Relaxed surfaces of CoLiMg4F12 (P21212)

Miller indices refer to the conventional cell with roughly a = 13.9 Å, b = 4.6 Å, c = 6.1 Å. A slab's termination, or an adsorbate's site, needn't be the most stable one. Unless it was free, the lattice is the bulk crystal's, which may come from another functional.

A (310) slab (6 Co, 72 F, 6 Li and 24 Mg atoms, net moment 24 μB), relaxed in r2SCAN:
108
Lattice="6.0596 0 0 0 19.6348 0 0 0 23.5083" pbc="T T F"
F 0.734 0.074 7.192
F 3.819 13.123 7.153
F 3.758 19.599 7.205
F 0.676 6.569 7.263
F 3.861 6.572 7.267
F 0.791 13.031 7.301
Mg 2.244 0.042 8.336
Mg 5.28 0.012 8.333
F 2.255 4.499 8.299
F 5.294 4.524 8.282
F 2.278 8.6 8.339
Mg 5.282 13.043 8.347
F 5.482 15.134 8.338
F 2.101 17.587 8.295
F 2.268 2.042 8.408
F 5.275 2.072 8.361
Li 2.267 6.532 8.355
Co 5.3 6.547 8.355
F 5.312 8.572 8.362
F 5.314 11.013 8.377
F 2.289 11.073 8.434
Mg 2.357 13.104 8.36
F 2.203 15.126 8.441
F 5.364 17.599 8.398
Co 0.756 16.374 8.524
Mg 0.762 3.287 8.558
Mg 3.754 3.306 8.564
Mg 0.793 9.805 8.604
Mg 3.773 9.802 8.579
Li 3.788 16.356 8.615
F 3.765 0.005 9.746
F 3.834 13.095 9.708
F 0.742 0.024 9.752
F 0.601 6.512 9.788
F 3.94 6.516 9.792
F 0.761 13.067 9.863
F 0.767 16.409 10.425
F 0.668 3.318 10.474
F 3.855 3.324 10.478
F 0.752 9.785 10.525
F 3.805 9.813 10.489
F 3.787 16.371 10.455
Mg 0.784 0.023 11.74
Mg 3.749 0.015 11.731
F 5.293 1.394 11.681
F 2.268 5.269 11.748
F 2.264 7.87 11.74
F 2.196 14.401 11.743
F 5.401 14.42 11.729
Mg 2.308 16.356 11.723
Mg 5.278 16.397 11.707
F 5.301 18.382 11.702
F 2.268 1.292 11.76
Li 2.263 3.28 11.754
Co 5.292 3.28 11.754
F 5.293 5.167 11.828
Mg 0.784 6.538 11.769
Mg 3.749 6.546 11.777
F 5.301 7.814 11.807
Mg 2.308 9.839 11.785
Mg 5.278 9.798 11.802
F 2.196 11.794 11.765
F 5.401 11.775 11.779
Co 0.76 13.098 11.754
Li 3.808 13.098 11.754
F 2.264 18.325 11.768
F 0.668 3.243 13.034
F 3.855 3.236 13.031
F 0.752 16.411 12.984
F 3.805 16.382 13.02
F 0.767 9.786 13.083
F 3.787 9.825 13.053
F 0.761 13.128 13.645
F 0.601 0.049 13.721
F 3.94 0.045 13.717
F 0.742 6.536 13.756
F 3.765 6.555 13.762
F 3.834 13.1 13.801
Mg 3.754 3.255 14.944
Li 3.788 9.839 14.893
Mg 0.793 16.391 14.904
Mg 3.773 16.393 14.929
Mg 0.762 3.274 14.95
Co 0.756 9.822 14.984
F 2.268 4.519 15.1
F 5.275 4.489 15.148
F 5.364 8.596 15.11
F 2.203 11.07 15.067
Mg 2.357 13.091 15.148
F 2.289 15.123 15.074
F 5.314 15.182 15.132
F 5.312 17.624 15.147
Li 2.267 0.029 15.153
Co 5.3 0.014 15.153
F 5.294 2.037 15.227
F 2.255 2.062 15.209
Mg 2.244 6.518 15.172
Mg 5.28 6.549 15.176
F 2.101 8.609 15.213
F 5.482 11.062 15.17
Mg 5.282 13.153 15.162
F 2.278 17.596 15.17
F 0.791 13.164 16.207
F 0.676 19.626 16.245
F 3.861 19.623 16.242
F 0.734 6.487 16.317
F 3.758 6.597 16.303
F 3.819 13.073 16.356

A (310) slab with CO added as an adsorbate (1 C, 6 Co, 72 F, 6 Li, 24 Mg and 1 O atoms, net moment 20 μB), relaxed in r2SCAN with the first 66 atoms held:
110
Lattice="6.0596 0 0 0 19.6348 0 0 0 23.5083" pbc="T T F"
F 0.734 0.074 5.942
F 3.819 13.123 5.903
F 0.676 6.569 6.013
F 3.861 6.572 6.017
F 3.758 19.599 5.955
F 0.791 13.031 6.051
F 2.255 4.499 7.049
F 5.294 4.524 7.032
F 2.101 17.587 7.045
Mg 2.244 0.042 7.086
Mg 5.28 0.012 7.083
F 5.275 2.072 7.111
Li 2.267 6.532 7.105
Co 5.3 6.547 7.105
F 2.278 8.6 7.089
F 5.312 8.572 7.112
F 5.314 11.013 7.127
Mg 5.282 13.043 7.097
Mg 2.357 13.104 7.11
F 5.482 15.134 7.088
F 5.364 17.599 7.148
F 2.268 2.042 7.158
F 2.289 11.073 7.184
F 2.203 15.126 7.191
Mg 0.762 3.287 7.308
Mg 3.754 3.306 7.314
Mg 3.773 9.802 7.329
Co 0.756 16.374 7.274
Mg 0.793 9.805 7.354
Li 3.788 16.356 7.365
F 0.742 0.024 8.502
F 3.765 0.005 8.496
F 0.601 6.512 8.538
F 3.94 6.516 8.542
F 3.834 13.095 8.458
F 0.761 13.067 8.613
F 0.668 3.318 9.224
F 3.855 3.324 9.228
F 3.805 9.813 9.239
F 0.767 16.409 9.175
F 3.787 16.371 9.205
F 0.752 9.785 9.275
F 5.293 1.394 10.431
Mg 0.784 0.023 10.49
Mg 3.749 0.015 10.481
F 2.268 1.292 10.51
Li 2.263 3.28 10.504
Co 5.292 3.28 10.504
F 2.268 5.269 10.498
Mg 0.784 6.538 10.519
Mg 3.749 6.546 10.527
F 2.264 7.87 10.49
Mg 2.308 9.839 10.535
F 2.196 11.794 10.515
F 5.401 11.775 10.529
Co 0.76 13.098 10.504
Li 3.808 13.098 10.504
F 2.196 14.401 10.493
F 5.401 14.42 10.479
Mg 2.308 16.356 10.473
Mg 5.278 16.397 10.457
F 2.264 18.325 10.518
F 5.301 18.382 10.452
F 5.293 5.167 10.578
F 5.301 7.814 10.557
Mg 5.278 9.798 10.552
F 0.751 16.403 11.741
F 0.667 3.253 11.791
F 3.86 3.252 11.793
F 3.787 9.824 11.759
F 3.803 16.37 11.777
F 0.765 9.79 11.872
F 0.76 13.18 12.397
F 0.604 0.045 12.471
F 3.939 0.044 12.467
F 0.744 6.469 12.502
F 3.791 6.523 12.506
F 3.801 13.138 12.53
Li 3.792 9.829 13.541
Mg 0.772 3.292 13.705
Mg 3.762 3.277 13.706
F 2.148 8.612 13.737
F 5.429 8.615 13.739
F 2.148 11.047 13.692
F 5.437 11.051 13.692
Mg 0.781 16.375 13.661
Mg 3.768 16.367 13.686
Co 0.76 9.829 13.752
Li 2.268 0.026 13.897
Co 5.299 0.014 13.9
F 2.276 4.549 13.908
Mg 2.26 6.576 13.892
Mg 5.308 6.567 13.902
Mg 2.323 13.073 13.866
Mg 5.267 13.089 13.871
F 2.272 15.102 13.886
F 5.308 15.15 13.921
F 2.274 17.576 13.919
F 5.303 17.609 13.9
F 5.301 2.046 13.974
F 2.263 2.081 13.958
F 5.289 4.507 13.957
F 3.782 6.717 15.028
F 0.765 13.034 14.959
F 0.677 19.623 14.992
F 3.859 19.627 14.989
F 0.756 6.625 15.067
F 3.795 12.938 15.068
C 0.759 9.857 15.56
O 0.757 9.87 16.68

A (310) slab with CO added as an adsorbate (1 C, 6 Co, 72 F, 6 Li, 24 Mg and 1 O atoms, net moment 24 μB), relaxed in r2SCAN with the first 66 atoms held:
110
Lattice="6.0596 0 0 0 19.6348 0 0 0 23.5083" pbc="T T F"
F 0.734 0.074 5.942
F 3.819 13.123 5.903
F 0.676 6.569 6.013
F 3.861 6.572 6.017
F 3.758 19.599 5.955
F 0.791 13.031 6.051
F 2.255 4.499 7.049
F 5.294 4.524 7.032
F 2.101 17.587 7.045
Mg 2.244 0.042 7.086
Mg 5.28 0.012 7.083
F 5.275 2.072 7.111
Li 2.267 6.532 7.105
Co 5.3 6.547 7.105
F 2.278 8.6 7.089
F 5.312 8.572 7.112
F 5.314 11.013 7.127
Mg 5.282 13.043 7.097
Mg 2.357 13.104 7.11
F 5.482 15.134 7.088
F 5.364 17.599 7.148
F 2.268 2.042 7.158
F 2.289 11.073 7.184
F 2.203 15.126 7.191
Mg 0.762 3.287 7.308
Mg 3.754 3.306 7.314
Mg 3.773 9.802 7.329
Co 0.756 16.374 7.274
Mg 0.793 9.805 7.354
Li 3.788 16.356 7.365
F 0.742 0.024 8.502
F 3.765 0.005 8.496
F 0.601 6.512 8.538
F 3.94 6.516 8.542
F 3.834 13.095 8.458
F 0.761 13.067 8.613
F 0.668 3.318 9.224
F 3.855 3.324 9.228
F 3.805 9.813 9.239
F 0.767 16.409 9.175
F 3.787 16.371 9.205
F 0.752 9.785 9.275
F 5.293 1.394 10.431
Mg 0.784 0.023 10.49
Mg 3.749 0.015 10.481
F 2.268 1.292 10.51
Li 2.263 3.28 10.504
Co 5.292 3.28 10.504
F 2.268 5.269 10.498
Mg 0.784 6.538 10.519
Mg 3.749 6.546 10.527
F 2.264 7.87 10.49
Mg 2.308 9.839 10.535
F 2.196 11.794 10.515
F 5.401 11.775 10.529
Co 0.76 13.098 10.504
Li 3.808 13.098 10.504
F 2.196 14.401 10.493
F 5.401 14.42 10.479
Mg 2.308 16.356 10.473
Mg 5.278 16.397 10.457
F 2.264 18.325 10.518
F 5.301 18.382 10.452
F 5.293 5.167 10.578
F 5.301 7.814 10.557
Mg 5.278 9.798 10.552
F 0.752 16.409 11.735
F 0.668 3.247 11.787
F 3.858 3.247 11.787
F 0.766 9.795 11.84
F 3.787 9.83 11.787
F 3.804 16.379 11.771
F 0.761 13.136 12.397
F 0.601 0.048 12.471
F 3.938 0.042 12.467
F 0.742 6.507 12.507
F 3.781 6.528 12.511
F 3.815 13.109 12.549
Li 3.791 9.839 13.603
Mg 0.768 3.271 13.701
Mg 3.759 3.263 13.7
Mg 0.787 16.383 13.655
Mg 3.771 16.381 13.681
F 2.161 8.596 13.845
F 5.37 8.595 13.828
Co 0.759 9.813 13.765
F 2.194 11.057 13.831
F 2.28 15.116 13.844
Li 2.269 0.021 13.902
Co 5.299 0.011 13.903
F 2.268 4.527 13.88
F 5.288 4.492 13.929
Mg 2.258 6.538 13.908
Mg 5.292 6.548 13.918
F 5.44 11.057 13.855
Mg 2.343 13.087 13.897
Mg 5.271 13.125 13.901
F 5.311 15.17 13.889
F 2.276 17.588 13.92
F 5.308 17.617 13.899
F 5.296 2.038 13.975
F 2.262 2.065 13.958
F 0.776 13.129 14.962
F 0.677 19.625 14.995
F 3.861 19.623 14.993
F 0.749 6.562 15.071
F 3.771 6.619 15.054
F 3.809 13.053 15.106
O 0.76 9.688 16.049
C 0.757 9.329 17.122

A (310) slab with CO added as an adsorbate (1 C, 6 Co, 72 F, 6 Li, 24 Mg and 1 O atoms, net moment 24 μB), relaxed in r2SCAN with the first 66 atoms held:
110
Lattice="6.0596 0 0 0 19.6348 0 0 0 23.5083" pbc="T T F"
F 0.734 0.074 5.942
F 3.819 13.123 5.903
F 0.676 6.569 6.013
F 3.861 6.572 6.017
F 3.758 19.599 5.955
F 0.791 13.031 6.051
F 2.255 4.499 7.049
F 5.294 4.524 7.032
F 2.101 17.587 7.045
Mg 2.244 0.042 7.086
Mg 5.28 0.012 7.083
F 5.275 2.072 7.111
Li 2.267 6.532 7.105
Co 5.3 6.547 7.105
F 2.278 8.6 7.089
F 5.312 8.572 7.112
F 5.314 11.013 7.127
Mg 5.282 13.043 7.097
Mg 2.357 13.104 7.11
F 5.482 15.134 7.088
F 5.364 17.599 7.148
F 2.268 2.042 7.158
F 2.289 11.073 7.184
F 2.203 15.126 7.191
Mg 0.762 3.287 7.308
Mg 3.754 3.306 7.314
Mg 3.773 9.802 7.329
Co 0.756 16.374 7.274
Mg 0.793 9.805 7.354
Li 3.788 16.356 7.365
F 0.742 0.024 8.502
F 3.765 0.005 8.496
F 0.601 6.512 8.538
F 3.94 6.516 8.542
F 3.834 13.095 8.458
F 0.761 13.067 8.613
F 0.668 3.318 9.224
F 3.855 3.324 9.228
F 3.805 9.813 9.239
F 0.767 16.409 9.175
F 3.787 16.371 9.205
F 0.752 9.785 9.275
F 5.293 1.394 10.431
Mg 0.784 0.023 10.49
Mg 3.749 0.015 10.481
F 2.268 1.292 10.51
Li 2.263 3.28 10.504
Co 5.292 3.28 10.504
F 2.268 5.269 10.498
Mg 0.784 6.538 10.519
Mg 3.749 6.546 10.527
F 2.264 7.87 10.49
Mg 2.308 9.839 10.535
F 2.196 11.794 10.515
F 5.401 11.775 10.529
Co 0.76 13.098 10.504
Li 3.808 13.098 10.504
F 2.196 14.401 10.493
F 5.401 14.42 10.479
Mg 2.308 16.356 10.473
Mg 5.278 16.397 10.457
F 2.264 18.325 10.518
F 5.301 18.382 10.452
F 5.293 5.167 10.578
F 5.301 7.814 10.557
Mg 5.278 9.798 10.552
F 3.831 3.216 11.739
F 0.752 16.41 11.734
F 0.639 3.245 11.817
F 0.765 9.78 11.837
F 3.788 9.819 11.806
F 3.804 16.382 11.771
F 0.761 13.129 12.396
F 0.594 0.033 12.475
F 3.931 0.032 12.467
F 0.733 6.567 12.507
F 3.754 6.597 12.508
F 3.831 13.102 12.55
Mg 3.731 3.241 13.633
Li 3.783 9.831 13.645
Co 0.748 9.823 13.739
Mg 0.789 16.392 13.654
Mg 3.769 16.396 13.681
Mg 0.741 3.295 13.782
F 2.281 4.531 13.771
F 5.214 4.506 13.824
F 2.201 11.063 13.81
F 2.285 15.122 13.826
Li 2.255 0.042 13.9
Co 5.289 0.018 13.9
F 2.248 2.055 13.939
Mg 2.235 6.515 13.904
Mg 5.262 6.544 13.91
F 5.362 8.588 13.896
F 5.472 11.06 13.912
Mg 2.353 13.089 13.895
Mg 5.279 13.153 13.911
F 5.31 15.182 13.886
F 2.272 17.595 13.929
F 5.308 17.625 13.904
F 5.258 2.032 13.958
F 2.08 8.599 14.003
F 0.661 0.013 15.003
F 0.788 13.155 14.957
F 3.854 19.62 14.995
F 0.72 6.393 15.064
F 3.743 6.578 15.055
F 3.815 13.069 15.105
C 0.744 3.695 16.171
O 0.759 3.938 17.265
